Relaxed structures: amorphous Mg0.7Al0.3O0.84N0.21 on 4H-SiC

The learned potential PET-MAD made the insulator by melting and quenching. DFT then relaxed each cell, the stacks only partly.

A periodic stack with two interfaces, and hydrogen caps where the channel is cut (Al18C120H24Mg42N14O60Si120), relaxed in r2SCAN:
398
Lattice="9.2284 5.328 0 -9.2284 5.328 0 0 0 45.2728" pbc="T T T"
Si 1.507 2.619 0.016
Si 4.564 2.638 0.028
Si -3.1 5.289 0.024
Si 6.154 5.274 0.03
Si -1.561 7.991 0.018
Si 1.556 7.98 0.047
Si 4.611 7.953 0.033
C -0.021 1.739 0.607
C -4.62 4.416 0.646
C -1.56 4.398 0.573
C 1.517 4.411 0.59
C 4.611 4.407 0.617
C -6.178 7.07 0.634
C -3.092 7.077 0.593
C -0.015 7.101 0.603
C 3.07 7.053 0.614
C 6.15 7.056 0.625
C -1.532 9.748 0.622
C 1.534 9.75 0.638
Si -0.007 1.771 2.502
Si -7.69 4.44 2.519
Si -4.614 4.436 2.524
Si -1.541 4.426 2.488
Si 1.535 4.437 2.486
Si 4.609 4.438 2.508
Si -6.159 7.098 2.517
Si -3.077 7.097 2.515
Si -0.002 7.103 2.506
Si 3.075 7.088 2.504
Si 6.155 7.096 2.51
Si -1.533 9.766 2.52
C -1.538 0.888 3.142
C 1.538 0.888 3.142
C -6.152 3.552 3.142
C -3.076 3.552 3.142
C 0 3.552 3.142
C 3.076 3.552 3.142
C 6.152 3.552 3.142
C -4.614 6.216 3.142
C -1.538 6.216 3.142
C 1.538 6.216 3.142
C 4.614 6.216 3.142
C 0 8.88 3.142
Si -1.538 0.888 5.036
Si 1.538 0.888 5.036
Si -6.152 3.552 5.036
Si -3.076 3.552 5.036
Si 0 3.552 5.036
Si 3.076 3.552 5.036
Si 6.152 3.552 5.036
Si -4.614 6.216 5.036
Si -1.538 6.216 5.036
Si 1.538 6.216 5.036
Si 4.614 6.216 5.036
Si 0 8.88 5.036
C -3.076 1.776 5.666
C 0 1.776 5.666
C 3.076 1.776 5.666
C -7.69 4.44 5.666
C -4.614 4.44 5.666
C -1.538 4.44 5.666
C 1.538 4.44 5.666
C 4.614 4.44 5.666
C 7.69 4.44 5.666
C -3.076 7.104 5.666
C 0 7.104 5.666
C 3.076 7.104 5.666
Si -3.076 1.776 7.554
Si 0 1.776 7.554
Si 3.076 1.776 7.554
Si -7.69 4.44 7.554
Si -4.614 4.44 7.554
Si -1.538 4.44 7.554
Si 1.538 4.44 7.554
Si 4.614 4.44 7.554
Si 7.69 4.44 7.554
Si -3.076 7.104 7.554
Si 0 7.104 7.554
Si 3.076 7.104 7.554
C 0 0 8.178
C -4.614 2.664 8.178
C -1.538 2.664 8.178
C 1.538 2.664 8.178
C 4.614 2.664 8.178
C -6.152 5.328 8.178
C -3.076 5.328 8.178
C 0 5.328 8.178
C 3.076 5.328 8.178
C 6.152 5.328 8.178
C -1.538 7.992 8.178
C 1.538 7.992 8.178
Si 0 0 10.071
Si -4.614 2.664 10.071
Si -1.538 2.664 10.071
Si 1.538 2.664 10.071
Si 4.614 2.664 10.071
Si -6.152 5.328 10.071
Si -3.076 5.328 10.071
Si 0 5.328 10.071
Si 3.076 5.328 10.071
Si 6.152 5.328 10.071
Si -1.538 7.992 10.071
Si 1.538 7.992 10.071
C -3.076 1.776 10.702
C 0 1.776 10.702
C 3.076 1.776 10.702
C -7.69 4.44 10.702
C -4.614 4.44 10.702
C -1.538 4.44 10.702
C 1.538 4.44 10.702
C 4.614 4.44 10.702
C 7.69 4.44 10.702
C -3.076 7.104 10.702
C 0 7.104 10.702
C 3.076 7.104 10.702
H -3.076 1.776 11.772
H 0 1.776 11.772
H 3.076 1.776 11.772
H -7.69 4.44 11.772
H -4.614 4.44 11.772
H -1.538 4.44 11.772
H 1.538 4.44 11.772
H 4.614 4.44 11.772
H 7.69 4.44 11.772
H -3.076 7.104 11.772
H 0 7.104 11.772
H 3.076 7.104 11.772
H -3.076 1.776 15.632
H 0 1.776 15.632
H 3.076 1.776 15.632
H -7.69 4.44 15.632
H -4.614 4.44 15.632
H -1.538 4.44 15.632
H 1.538 4.44 15.632
H 4.614 4.44 15.632
H 7.69 4.44 15.632
H -3.076 7.104 15.632
H 0 7.104 15.632
H 3.076 7.104 15.632
C -3.076 1.776 16.702
C 0 1.776 16.702
C 3.076 1.776 16.702
C -7.69 4.44 16.702
C -4.614 4.44 16.702
C -1.538 4.44 16.702
C 1.538 4.44 16.702
C 4.614 4.44 16.702
C 7.69 4.44 16.702
C -3.076 7.104 16.702
C 0 7.104 16.702
C 3.076 7.104 16.702
Si 0 0 17.333
Si -4.614 2.664 17.333
Si -1.538 2.664 17.333
Si 1.538 2.664 17.333
Si 4.614 2.664 17.333
Si -6.152 5.328 17.333
Si -3.076 5.328 17.333
Si 0 5.328 17.333
Si 3.076 5.328 17.333
Si 6.152 5.328 17.333
Si -1.538 7.992 17.333
Si 1.538 7.992 17.333
C 0 0 19.227
C -4.614 2.664 19.227
C -1.538 2.664 19.227
C 1.538 2.664 19.227
C 4.614 2.664 19.227
C -6.152 5.328 19.227
C -3.076 5.328 19.227
C 0 5.328 19.227
C 3.076 5.328 19.227
C 6.152 5.328 19.227
C -1.538 7.992 19.227
C 1.538 7.992 19.227
Si -3.076 1.776 19.85
Si 0 1.776 19.85
Si 3.076 1.776 19.85
Si -7.69 4.44 19.85
Si -4.614 4.44 19.85
Si -1.538 4.44 19.85
Si 1.538 4.44 19.85
Si 4.614 4.44 19.85
Si 7.69 4.44 19.85
Si -3.076 7.104 19.85
Si 0 7.104 19.85
Si 3.076 7.104 19.85
C -3.076 1.776 21.738
C 0 1.776 21.738
C 3.076 1.776 21.738
C -7.69 4.44 21.738
C -4.614 4.44 21.738
C -1.538 4.44 21.738
C 1.538 4.44 21.738
C 4.614 4.44 21.738
C 7.69 4.44 21.738
C -3.076 7.104 21.738
C 0 7.104 21.738
C 3.076 7.104 21.738
Si -1.538 0.888 22.369
Si 1.538 0.888 22.369
Si -6.152 3.552 22.369
Si -3.076 3.552 22.369
Si 0 3.552 22.369
Si 3.076 3.552 22.369
Si 6.152 3.552 22.369
Si -4.614 6.216 22.369
Si -1.538 6.216 22.369
Si 1.538 6.216 22.369
Si 4.614 6.216 22.369
Si 0 8.88 22.369
C -1.538 0.888 24.262
C 1.538 0.888 24.262
C -6.152 3.552 24.262
C -3.076 3.552 24.262
C 0 3.552 24.262
C 3.076 3.552 24.262
C 6.152 3.552 24.262
C -4.614 6.216 24.262
C -1.538 6.216 24.262
C 1.538 6.216 24.262
C 4.614 6.216 24.262
C 0 8.88 24.262
Si -3.072 1.779 24.875
Si 0.003 1.777 24.902
Si 3.08 1.778 24.894
Si -4.612 4.441 24.898
Si -1.537 4.442 24.889
Si 1.538 4.442 24.898
Si 4.608 4.45 24.891
Si 7.698 4.446 24.898
Si -3.073 7.111 24.888
Si 0.001 7.108 24.905
Si 3.074 7.108 24.91
Si 1.543 9.763 24.925
C -3.059 1.8 26.743
C 0.018 1.798 26.809
C 3.101 1.795 26.774
C -7.663 4.442 26.845
C -4.591 4.456 26.791
C -1.532 4.46 26.786
C 1.533 4.453 26.795
C 4.601 4.489 26.783
C 7.714 4.481 26.789
C -3.062 7.149 26.774
C 0.002 7.127 26.795
C 3.077 7.128 26.812
Si -4.592 2.673 27.405
Si -1.54 2.681 27.381
Si 1.58 2.67 27.413
Si 4.628 2.719 27.381
Si -3.061 5.381 27.369
Si -0.001 5.361 27.412
Si 3.041 5.362 27.428
Si 6.158 5.367 27.361
Si -1.521 8.046 27.423
Si -9.183 5.349 27.451
Si -6.112 5.349 27.451
Si 1.536 7.984 27.503
O -4.453 2.599 29.026
O 4.668 2.82 29.021
O 6.147 5.429 29.01
O -3.016 5.452 29.036
O 0.093 0.076 29.104
O -1.563 2.696 29.081
O 1.627 2.666 29.072
O -0.035 5.34 29.067
O 2.928 5.39 29.1
O -6 5.455 29.063
O 1.445 7.844 29.134
O -1.541 8.125 29.061
Mg 0.1 3.542 29.906
Mg -3.171 3.731 29.928
Mg 7.718 6.172 29.961
Mg 4.438 6.252 30.039
Mg -4.521 6.408 30.044
Mg 6.162 3.731 30.138
Mg -1.507 6.411 30.127
Mg 3.164 3.624 30.239
Mg -7.317 6.222 30.338
Al 1.553 6.457 30.44
Mg 0.135 8.998 30.465
O 0.057 7.082 31.241
O 1.463 4.693 31.342
O -5.865 7.248 31.292
O 3.036 7.294 31.297
O -4.389 4.259 31.432
O 7.754 4.8 31.383
O -2.966 7.321 31.362
O -0.049 2.416 31.616
O -1.604 4.643 31.645
N 4.77 4.907 31.567
Al -6.166 3.709 31.822
N -7.704 4.739 31.774
Mg -0.116 0.577 32.355
Al 0.078 4.058 32.364
Mg -4.489 6.959 32.635
Mg 6.325 3.873 32.669
Al -3.078 4.227 32.69
Mg -1.074 6.659 32.784
Mg 4.581 6.806 32.751
Mg 3.206 4.446 32.906
O -2.968 2.588 33.35
O -5.899 3.575 33.624
O -0.182 5.051 33.827
O -3.487 5.544 33.791
Mg -7.506 4.807 33.896
O -1.641 8.149 33.856
N 4.714 3.11 34.119
O 1.872 3.469 34.191
O 3.539 6.014 34.208
O -0.115 0.623 34.339
Mg -1.754 1.841 34.724
Al 3.206 2.511 34.904
O -6.522 6.146 34.941
Mg -2.952 7.19 35.013
Mg 2.678 7.605 34.997
Mg -0.849 9.474 34.974
Mg -4.94 4.782 35.108
Al 0.726 4.369 35.197
Mg 4.782 4.899 35.168
O 6.705 5.298 35.372
O 1.004 9.044 35.548
O -0.324 3.055 35.938
Mg 0.969 1.306 36.025
O -4.197 6.255 36.377
O 1.363 5.347 36.536
N -5.731 3.368 36.562
O -2.721 2.354 36.75
O 3.051 2.816 36.659
O -1.571 7.208 36.702
Al 6.5 5.853 37.029
O 4.655 5.834 37.144
Al 1.831 9.294 37.168
Al 4.736 7.712 37.333
Al -1.334 3.386 37.406
Al -5.67 6.556 37.443
Mg 0.169 6.548 37.533
Mg 2.964 4.532 37.639
Al -2.98 6.493 37.692
N -7.328 5.772 37.909
O -2.134 4.878 37.971
Mg -1.37 8.776 37.998
N 7.671 5.437 38.25
O -3.072 8.153 38.512
N 0.7 8.503 38.461
O -0.208 3.184 38.766
O -4.109 2.738 39.012
N -4.575 6.186 38.987
Mg -9.04 5.272 39.242
O 3.269 3.459 39.324
Mg -3.378 4.582 39.608
O 0.38 5.986 39.562
Al -4.395 7.958 39.631
Mg 1.572 2.523 39.727
Mg -6.112 5.272 39.845
Al -0.364 4.455 40.038
Mg 6.799 6.12 39.955
Al 0.96 7.612 40.037
Al 4.333 7.694 40.518
O -1.899 4.7 40.844
O 2.596 7.484 40.803
O 8.371 5.807 41.027
O -4.814 4.127 41.134
O -7.281 6.232 41.09
O 0.629 3.508 41.207
N 5.302 6.388 41.317
O -3.841 8.292 41.276
O 0.144 8.476 41.403
Mg 0.013 1.743 42.309
Mg 4.71 4.53 42.363
Mg -1.295 9.746 42.36
Mg 1.511 9.756 42.507
Mg -1.57 4.34 42.694
Mg -6.253 7.009 42.696
Mg -3.182 7.183 42.721
Mg 1.415 4.339 42.786
Mg 3.055 6.997 42.765
Al -4.684 4.326 42.91
Al 6.07 6.956 42.885
Mg -0.006 7.207 42.874
N -1.618 2.476 43.437
N 3.104 5.165 43.446
N -6.11 5.215 43.536
O -3.219 5.295 43.537
N -0.104 5.378 43.507
O 1.486 2.534 43.624
N -4.558 2.646 43.587
O 6.23 5.258 43.611
O -1.635 8.056 43.592
O 0.05 10.574 43.594
O -4.712 7.921 43.654
O 1.585 8.016 43.655
Si 3.071 5.255 45.149
Si -1.553 2.596 45.161
Si -6.16 5.287 45.248
Si -0.028 5.315 45.194
Si 0.012 10.627 45.255

A periodic stack with two interfaces, and hydrogen caps where the channel is cut (Al18C120H24Mg42N14O60Si120), relaxed in r2SCAN:
398
Lattice="9.2284 5.328 0 -9.2284 5.328 0 0 0 45.5876" pbc="T T T"
Si 6.153 5.337 0.014
Si 3.149 5.395 0.003
Si 1.55 7.976 0.032
Si -4.587 2.704 0.058
Si 0.008 0.006 0.326
C -3.05 1.787 0.62
C 0.03 1.798 0.618
C 3.083 1.798 0.582
C -7.664 4.447 0.612
C -1.523 4.449 0.606
C 4.642 4.441 0.636
C -4.602 4.478 0.612
C 1.589 4.465 0.581
C -3.048 7.116 0.579
C -1.536 9.764 0.598
C 0.026 7.12 0.652
C 3.101 7.141 0.661
Si -3.073 1.78 2.517
Si 0.007 1.786 2.544
Si 3.081 1.784 2.493
Si -1.541 4.445 2.493
Si 1.553 4.443 2.483
Si 4.616 4.436 2.517
Si -4.608 4.453 2.506
Si -3.068 7.101 2.477
Si 0.001 7.099 2.511
Si 3.074 7.103 2.531
Si -1.544 9.76 2.536
Si -7.682 4.437 2.552
C -1.538 0.888 3.142
C 1.538 0.888 3.142
C -6.152 3.552 3.142
C -3.076 3.552 3.142
C 0 3.552 3.142
C 3.076 3.552 3.142
C 6.152 3.552 3.142
C -4.614 6.216 3.142
C -1.538 6.216 3.142
C 1.538 6.216 3.142
C 4.614 6.216 3.142
C 0 8.88 3.142
Si -1.538 0.888 5.036
Si 1.538 0.888 5.036
Si -6.152 3.552 5.036
Si -3.076 3.552 5.036
Si 0 3.552 5.036
Si 3.076 3.552 5.036
Si 6.152 3.552 5.036
Si -4.614 6.216 5.036
Si -1.538 6.216 5.036
Si 1.538 6.216 5.036
Si 4.614 6.216 5.036
Si 0 8.88 5.036
C -3.076 1.776 5.666
C 0 1.776 5.666
C 3.076 1.776 5.666
C -7.69 4.44 5.666
C -4.614 4.44 5.666
C -1.538 4.44 5.666
C 1.538 4.44 5.666
C 4.614 4.44 5.666
C 7.69 4.44 5.666
C -3.076 7.104 5.666
C 0 7.104 5.666
C 3.076 7.104 5.666
Si -3.076 1.776 7.554
Si 0 1.776 7.554
Si 3.076 1.776 7.554
Si -7.69 4.44 7.554
Si -4.614 4.44 7.554
Si -1.538 4.44 7.554
Si 1.538 4.44 7.554
Si 4.614 4.44 7.554
Si 7.69 4.44 7.554
Si -3.076 7.104 7.554
Si 0 7.104 7.554
Si 3.076 7.104 7.554
C 0 0 8.178
C -4.614 2.664 8.178
C -1.538 2.664 8.178
C 1.538 2.664 8.178
C 4.614 2.664 8.178
C -6.152 5.328 8.178
C -3.076 5.328 8.178
C 0 5.328 8.178
C 3.076 5.328 8.178
C 6.152 5.328 8.178
C -1.538 7.992 8.178
C 1.538 7.992 8.178
Si 0 0 10.071
Si -4.614 2.664 10.071
Si -1.538 2.664 10.071
Si 1.538 2.664 10.071
Si 4.614 2.664 10.071
Si -6.152 5.328 10.071
Si -3.076 5.328 10.071
Si 0 5.328 10.071
Si 3.076 5.328 10.071
Si 6.152 5.328 10.071
Si -1.538 7.992 10.071
Si 1.538 7.992 10.071
C -3.076 1.776 10.702
C 0 1.776 10.702
C 3.076 1.776 10.702
C -7.69 4.44 10.702
C -4.614 4.44 10.702
C -1.538 4.44 10.702
C 1.538 4.44 10.702
C 4.614 4.44 10.702
C 7.69 4.44 10.702
C -3.076 7.104 10.702
C 0 7.104 10.702
C 3.076 7.104 10.702
H -3.076 1.776 11.772
H 0 1.776 11.772
H 3.076 1.776 11.772
H -7.69 4.44 11.772
H -4.614 4.44 11.772
H -1.538 4.44 11.772
H 1.538 4.44 11.772
H 4.614 4.44 11.772
H 7.69 4.44 11.772
H -3.076 7.104 11.772
H 0 7.104 11.772
H 3.076 7.104 11.772
H -3.076 1.776 15.632
H 0 1.776 15.632
H 3.076 1.776 15.632
H -7.69 4.44 15.632
H -4.614 4.44 15.632
H -1.538 4.44 15.632
H 1.538 4.44 15.632
H 4.614 4.44 15.632
H 7.69 4.44 15.632
H -3.076 7.104 15.632
H 0 7.104 15.632
H 3.076 7.104 15.632
C -3.076 1.776 16.702
C 0 1.776 16.702
C 3.076 1.776 16.702
C -7.69 4.44 16.702
C -4.614 4.44 16.702
C -1.538 4.44 16.702
C 1.538 4.44 16.702
C 4.614 4.44 16.702
C 7.69 4.44 16.702
C -3.076 7.104 16.702
C 0 7.104 16.702
C 3.076 7.104 16.702
Si 0 0 17.333
Si -4.614 2.664 17.333
Si -1.538 2.664 17.333
Si 1.538 2.664 17.333
Si 4.614 2.664 17.333
Si -6.152 5.328 17.333
Si -3.076 5.328 17.333
Si 0 5.328 17.333
Si 3.076 5.328 17.333
Si 6.152 5.328 17.333
Si -1.538 7.992 17.333
Si 1.538 7.992 17.333
C 0 0 19.227
C -4.614 2.664 19.227
C -1.538 2.664 19.227
C 1.538 2.664 19.227
C 4.614 2.664 19.227
C -6.152 5.328 19.227
C -3.076 5.328 19.227
C 0 5.328 19.227
C 3.076 5.328 19.227
C 6.152 5.328 19.227
C -1.538 7.992 19.227
C 1.538 7.992 19.227
Si -3.076 1.776 19.85
Si 0 1.776 19.85
Si 3.076 1.776 19.85
Si -7.69 4.44 19.85
Si -4.614 4.44 19.85
Si -1.538 4.44 19.85
Si 1.538 4.44 19.85
Si 4.614 4.44 19.85
Si 7.69 4.44 19.85
Si -3.076 7.104 19.85
Si 0 7.104 19.85
Si 3.076 7.104 19.85
C -3.076 1.776 21.738
C 0 1.776 21.738
C 3.076 1.776 21.738
C -7.69 4.44 21.738
C -4.614 4.44 21.738
C -1.538 4.44 21.738
C 1.538 4.44 21.738
C 4.614 4.44 21.738
C 7.69 4.44 21.738
C -3.076 7.104 21.738
C 0 7.104 21.738
C 3.076 7.104 21.738
Si -1.538 0.888 22.369
Si 1.538 0.888 22.369
Si -6.152 3.552 22.369
Si -3.076 3.552 22.369
Si 0 3.552 22.369
Si 3.076 3.552 22.369
Si 6.152 3.552 22.369
Si -4.614 6.216 22.369
Si -1.538 6.216 22.369
Si 1.538 6.216 22.369
Si 4.614 6.216 22.369
Si 0 8.88 22.369
C -1.538 0.888 24.262
C 1.538 0.888 24.262
C -6.152 3.552 24.262
C -3.076 3.552 24.262
C 0 3.552 24.262
C 3.076 3.552 24.262
C 6.152 3.552 24.262
C -4.614 6.216 24.262
C -1.538 6.216 24.262
C 1.538 6.216 24.262
C 4.614 6.216 24.262
C 0 8.88 24.262
Si -0.008 1.768 24.899
Si -4.618 4.434 24.898
Si -1.544 4.437 24.888
Si 1.536 4.433 24.902
Si 4.612 4.441 24.882
Si 7.687 4.441 24.911
Si -6.155 7.101 24.9
Si -3.075 7.102 24.89
Si -0.003 7.102 24.896
Si 3.077 7.1 24.903
Si 6.144 7.098 24.901
Si 1.534 9.766 24.914
C 4.593 4.43 26.748
C -0.045 1.746 26.779
C -4.634 4.421 26.798
C -1.569 4.423 26.776
C 1.516 4.409 26.793
C 7.665 4.43 26.808
C -6.157 7.086 26.791
C -3.087 7.094 26.785
C -0.027 7.083 26.772
C 3.069 7.08 26.788
C 6.115 7.088 26.783
C 1.522 9.755 26.816
Si -1.588 2.637 27.378
Si 4.608 2.677 27.352
Si -6.163 5.312 27.413
Si -3.104 5.317 27.394
Si -0.025 5.304 27.375
Si 3.06 5.296 27.37
Si -1.545 7.984 27.407
Si 4.591 7.973 27.436
Si -0.029 10.635 27.431
Si 1.494 2.602 27.469
Si 6.104 5.317 27.482
Si 1.518 7.943 27.471
O -1.678 2.653 29.031
O 4.66 2.749 29.027
O -0.08 5.26 29.029
N 1.447 2.489 29.134
O 3.1 5.231 29.051
O -6.123 5.317 29.099
O -3.129 5.342 29.058
N 1.512 7.864 29.135
O -1.564 7.967 29.076
O 4.57 8.011 29.112
O -0.05 10.606 29.121
N 5.988 5.304 29.162
Mg 3.138 1.843 29.907
Mg 1.539 9.648 29.92
Mg -0.201 1.823 30.036
Mg 1.451 4.269 30.01
Mg -1.65 4.391 30.037
Mg -0.066 7.003 30.019
Mg 3.088 7.005 30.039
Al 4.576 4.497 30.063
Mg -3.085 7.095 30.052
Mg 7.563 4.492 30.159
Mg 6.056 7.084 30.227
Mg -4.679 4.407 30.283
O 3.2 3.581 31.065
O -0.172 3.658 31.28
O -3.142 8.77 31.323
O -1.453 0.925 31.434
O -3.105 3.571 31.359
O 4.416 5.895 31.407
O -4.523 6.228 31.411
O -1.457 6.173 31.449
O 1.307 6.196 31.465
O 2.691 9.044 31.502
O -0.066 8.755 31.734
Mg 4.501 2.681 32.167
Al 1.458 7.879 32.218
Al -0.177 5.056 32.399
Mg -1.567 2.728 32.508
Mg 2.812 5.01 32.479
Mg -3.092 5.249 32.545
Mg -1.716 7.988 32.529
Mg 5.541 5.332 33.057
Mg 8.583 5.314 33.065
Mg -6.409 4.443 33.433
O -1.544 4.484 33.512
O 1.163 4.673 33.536
O 4.071 3.743 33.71
O 7.08 4.294 33.878
N 2.048 7.721 33.897
O -1.129 1.696 34.114
O -8.194 5.086 34.2
O -2.059 7.024 34.217
O -5.061 5.439 34.523
N 4.857 6.426 34.838
Mg -5.384 7.356 34.856
Mg 0.489 1.357 35.144
Al 1.428 4.122 35.133
Mg -1.523 5.39 35.212
Al 3.131 7.036 35.187
Al -2.262 8.46 35.213
Mg 1.015 8.738 35.301
Mg -2.601 1.785 35.389
O 2.037 2.507 35.422
Mg 4.341 4.632 35.492
O 2.515 5.3 35.999
O -3.917 8.345 36.027
O 0.01 4.322 36.208
Mg -5.159 4.491 36.25
N -0.859 8.723 36.508
N 2.827 8.242 36.599
O -0.648 1.147 36.822
O -2.219 6.094 36.925
O -2.994 3.093 36.956
Mg -0.978 3.018 37.351
Mg 1.21 5.28 37.526
Al -0.498 10.222 37.513
Mg -3.931 7.231 37.612
Al -1.184 7.301 37.711
Mg 4.557 7.446 37.822
O -4.806 5.481 37.962
Mg -2.951 4.691 38.194
Mg 1.67 8.35 38.342
O 0.318 6.736 38.449
O -1.015 4.3 38.906
O -2.43 7.694 38.888
O 5.053 5.956 39.144
N 0.406 9.943 39.056
O 3.262 7.931 39.346
O 4.179 2.558 39.361
O 1.772 4.741 39.405
Mg -5.838 5.932 39.597
O -1.356 1.535 39.807
O -3.373 3.616 39.955
Al 2.694 3.332 40.056
Al 0.079 5.439 40.15
Al 0.283 0.742 40.222
Mg 3.297 6.039 40.24
Al -3.454 8.083 40.213
O 1.801 1.783 40.255
Al -1.661 3.277 40.252
Al 6.364 5.863 40.268
Al -4.962 3.265 40.6
Mg -0.446 8.9 40.805
O 6.625 4.176 40.896
O 3.468 4.251 41.33
N -0.057 6.929 41.313
O -5.548 4.796 41.352
N -0.658 4.125 41.47
O -3.396 7.033 41.619
O 6.081 6.659 41.808
O 3.656 7.348 41.785
N 0.021 0.063 41.918
Mg -1.789 5.866 42.395
Mg 1.556 0.929 42.774
Mg -4.591 6.042 42.802
Mg -1.548 0.924 42.856
Mg -2.956 8.701 42.862
Al 4.743 6.537 43.007
Mg 3.035 8.839 42.965
Al -0.058 3.729 43.129
Mg 3.074 3.812 43.115
Al 0.211 7.129 43.12
N 1.464 2.736 43.739
N -1.348 7.958 43.783
O -1.338 2.624 43.944
O 4.586 2.695 43.894
O -6.215 5.339 43.905
O -3.13 5.327 43.871
N 0.025 5.41 43.87
O 6.131 5.353 43.933
O -4.608 2.688 44.017
O 3.441 5.523 43.955
O 1.569 7.992 43.963
Si 1.563 2.7 45.468
Si -3.048 5.34 45.498
Si -1.48 7.965 45.455
Si -1.519 2.686 45.581
Si -6.132 5.364 45.578
Si 0.03 5.363 45.552
Si -4.585 7.996 45.562
